Relaxed structures from a DFT study of gaseous LuBr3; name: lutetium tribromide

They can include metastable forms and fragments. An ion may have rearranged or come apart. Learned potentials proposed many of the starting structures.

The neutral form of LuBr3 (3 Br and 1 Lu atoms, singlet), relaxed in ωB97X-D3(BJ):
4
pbc="F F F"
Lu 0 0 0.001
Br 1.211 -1.48 -1.647
Br 0.039 2.507 -0.292
Br -1.25 -1.027 1.939

The cation of LuBr3 (3 Br and 1 Lu atoms, charge +1, doublet), relaxed in ωB97X-D3(BJ):
4
pbc="F F F"
Lu -0.467 -0.279 -0.697
Br 1.523 -1.475 -1.483
Br -0.112 2.053 0.342
Br -0.943 -0.3 1.838

The anion of LuBr3 (3 Br and 1 Lu atoms, charge -1, doublet), relaxed in ωB97X-D3(BJ):
4
pbc="F F F"
Lu 0.422 0.025 0.284
Br 1.058 -1.49 -1.733
Br -0.101 2.48 -0.392
Br -1.38 -1.015 1.841
